Relaxed structures: Rb2ZnP2Se6

In Rb2ZnP2Se6, one Se atom in 24 (site 5 of 6) was replaced by Cl or Sb. All runs used one cell of 44 atoms, in which the atoms and the lattice relaxed.

Rb2ZnP2Se6 (P-1), relaxed in r2SCAN (doubtful: it relaxed to a cell whose proportions differ from the given one's by over 8%):
{"group": "P-1", "cell": {"a": 7.594, "b": 7.715, "c": 12.78, "alpha": 96.9, "beta": 105.43, "gamma": 110.48}, "sites": [["P", "2i", 0.1183, 0.6518, 0.0303], ["P", "2i", 0.1665, 0.5873, 0.5403], ["Rb", "2i", 0.2442, 0.095, 0.4106], ["Rb", "2i", 0.4008, 0.203, 0.0997], ["Se", "2i", 0.0083, 0.2111, 0.8639], ["Se", "2i", 0.1008, 0.7575, 0.8758], ["Se", "2i", 0.2394, 0.8711, 0.6304], ["Se", "2i", 0.2567, 0.4165, 0.6546], ["Se", "2i", 0.2826, 0.5797, 0.3991], ["Se", "2i", 0.4067, 0.6685, 0.1187], ["Zn", "2i", 0.0227, 0.45, 0.7502]]}

Cl substituting for Se (site 5 of 6) in Rb2ZnP2Se6 (P-1), 1 in 24, spin-polarized, relaxed in PBEsol:
44
Lattice="-4.3972 -7.3151 0.0491 10.1583 -7.3341 0.2275 -3.2629 3.0762 11.7415" pbc="T T T"
P -0.013 -6.716 0.406
P 7.37 -6.398 0.401
Rb 6.055 -11.785 1.298
Rb 3.021 -4.72 1.435
Se 1.465 -7.966 1.509
Se 8.855 -7.628 1.511
Se -0.768 -5.126 1.647
Se 6.548 -4.839 1.626
Se 4.958 -8.6 1.802
Se 1.921 -1.496 1.837
Zn -0.315 -8.655 3.045
Zn 7.046 -8.243 3.041
Se -2.068 -2.955 3.711
Se 4.915 -3.355 4.145
Se 4.474 -10.749 4.381
Se 1.29 -3.129 4.604
Rb 2.879 -7.346 4.834
Se -0.855 -6.985 4.807
Rb -0.008 0.173 4.843
Se 6.352 -6.951 5.043
P -3.768 -3.181 5.11
P 3.221 -3.115 5.565
P 6.544 -8.603 6.548
P -0.739 -8.4 6.522
Rb 2.577 -11.529 7.226
Rb -0.513 -4.437 7.205
Se 3.37 -4.54 7.259
Cl -4.15 -4.883 7.445
Se -1.763 -1.197 7.416
Se 1.17 -8.318 7.529
Se 4.779 -8.605 7.906
Se -2.428 -8.124 7.933
Zn -4.562 -3.208 8.975
Zn 2.761 -2.864 8.986
Se 0.519 -9.957 10.23
Se -2.447 -2.978 10.177
Se 3.285 -6.399 10.321
Se -4.16 -6.809 10.539
Se -6.351 -3.857 10.513
Se 1.004 -3.592 10.53
Rb -3.5 0.246 10.613
Rb -0.625 -6.819 10.697
P -4.902 -5.131 11.645
P 2.518 -4.837 11.586

Cl substituting for Se (site 5 of 6) in Rb2ZnP2Se6 (P-1), 1 in 24, spin-polarized, relaxed in r2SCAN (doubtful: it relaxed to a cell whose proportions differ from the given one's by over 8%):
44
Lattice="-4.8666 -7.2277 0.3036 10.5283 -6.8281 -0.2461 -3.9555 2.8409 12.1754" pbc="T T T"
P 7.489 -6.027 0.176
P -0.226 -6.47 0.508
Rb 6.035 -11.497 1.167
Se 6.638 -4.366 1.202
Rb 3.074 -4.627 1.267
Se 4.877 -8.048 1.419
Se 8.809 -7.268 1.454
Se -0.938 -4.753 1.543
Se -2.89 -8.384 1.842
Se 1.068 -7.758 1.777
Zn 6.875 -7.853 2.869
Zn -0.849 -8.357 3.226
Se 4.851 -3.15 4.093
Se -2.688 -3.106 4.08
Se 4.233 -10.407 4.27
Se 1.274 -3.236 4.548
Se 6.009 -6.593 4.842
Rb 2.391 -6.996 5.021
Se -1.651 -6.81 5.027
Rb -0.406 0.041 5.104
P -4.394 -3.272 5.454
P 3.172 -3.02 5.539
P 6.278 -8.173 6.4
P -1.396 -8.183 6.748
Rb 2.257 -11.146 7.198
Rb -0.715 -4.271 7.222
Se 3.438 -4.392 7.253
Se -2.394 -1.189 7.715
Se 4.551 -8.131 7.792
Se 0.494 -7.957 7.753
Cl -4.935 -4.942 7.898
Se -3.087 -8.026 8.164
Zn 2.573 -2.835 9.009
Zn -5.236 -3.246 9.403
Se 0.643 -3.454 10.43
Se 2.77 -6.39 10.664
Se -0.3 -9.898 10.77
Se -3.175 -3.155 10.755
Se -7.144 -3.774 10.876
Rb -1.502 -6.536 11.034
Rb -4.238 0.325 10.997
Se -5.102 -6.826 11.117
P 1.965 -4.71 11.698
P -5.832 -5.09 12.102

Sb substituting for Se (site 5 of 6) in Rb2ZnP2Se6 (P-1), 1 in 24, spin-polarized, relaxed in PBEsol:
44
Lattice="-4.4147 -7.2939 0.0291 10.3376 -7.4022 0.0824 -3.4272 3.1915 11.6691" pbc="T T T"
P 7.44 -6.601 0.328
P 0.052 -6.537 0.34
Rb 3.217 -4.716 1.182
Rb 6.125 -11.94 1.393
Se 1.525 -7.863 1.363
Se 8.92 -7.859 1.405
Se 6.647 -5.045 1.582
Se 2.069 -1.567 1.622
Se 5.008 -8.773 1.745
Se -0.757 -5.052 1.672
Zn -0.236 -8.568 2.905
Zn 7.138 -8.522 2.957
Se 0.653 -10.567 4.043
Se -2.238 -3.079 3.972
Se 1.455 -3.279 4.25
Se 4.505 -10.698 4.503
Rb -0.057 -0.091 4.617
Rb 2.988 -7.427 4.722
Se -0.938 -6.959 4.658
Se 6.519 -6.942 4.749
P -3.92 -3.108 5.45
P 3.304 -3.143 5.355
P -0.801 -8.399 6.348
P 6.64 -8.427 6.404
Rb -0.302 -4.215 6.947
Se 3.391 -4.6 7.03
Rb 2.448 -11.524 7.131
Se 1.071 -8.259 7.412
Sb -4.065 -4.839 7.366
Se -1.826 -0.914 7.411
Se 1.863 -0.999 7.682
Se 4.883 -8.162 7.75
Zn 2.742 -2.993 8.814
Zn -4.794 -2.813 8.836
Se 0.426 -10.002 10.078
Se -4.195 -6.322 10.081
Se -2.583 -2.607 10.063
Se 3.182 -6.502 10.228
Se 0.94 -3.66 10.337
Rb -0.721 -6.847 10.535
Se -6.518 -3.496 10.461
Rb -3.705 0.529 10.574
P -4.998 -4.799 11.419
P 2.407 -4.917 11.452

Sb substituting for Se (site 5 of 6) in Rb2ZnP2Se6 (P-1), 1 in 24, spin-polarized, relaxed in r2SCAN:
44
Lattice="-4.7365 -7.2539 0.177 10.6711 -7.1099 -0.1218 -3.8059 3.0168 12.0168" pbc="T T T"
P 7.608 -6.374 0.231
P -0.103 -6.417 0.45
Rb 3.294 -4.66 1.124
Rb 6.167 -11.771 1.316
Se 6.819 -4.727 1.336
Se 8.971 -7.638 1.438
Se 2.11 -1.349 1.505
Se 5.045 -8.405 1.56
Se 1.268 -7.732 1.61
Se -0.926 -4.834 1.618
Zn 7.101 -8.258 2.944
Zn -0.589 -8.409 3.086
Se 0.317 -10.416 4.233
Se -2.656 -3.152 4.176
Se 1.479 -3.365 4.348
Se 4.437 -10.526 4.558
Se 6.38 -6.742 4.781
Rb -0.295 -0.22 4.799
Rb 2.766 -7.247 4.895
Se -1.456 -6.891 4.878
P 3.322 -3.103 5.432
P -4.316 -3.146 5.656
P 6.587 -8.195 6.446
P -1.195 -8.297 6.564
Se 3.535 -4.521 7.119
Rb -0.387 -4.261 7.064
Rb 2.34 -11.303 7.256
Sb -4.289 -4.818 7.546
Se 0.677 -8.034 7.597
Se -2.198 -0.964 7.606
Se 1.831 -1.022 7.795
Se 4.88 -7.974 7.851
Zn 2.743 -3.002 8.943
Zn -5.095 -2.927 9.165
Se 4.764 -2.794 10.338
Se 0.847 -3.622 10.411
Se -4.713 -6.472 10.619
Se 2.991 -6.541 10.584
Se -2.978 -2.777 10.564
Se -6.922 -3.556 10.723
Rb -1.161 -6.691 10.854
Rb -4.12 0.523 10.924
P 2.202 -4.871 11.651
P -5.513 -4.878 11.815
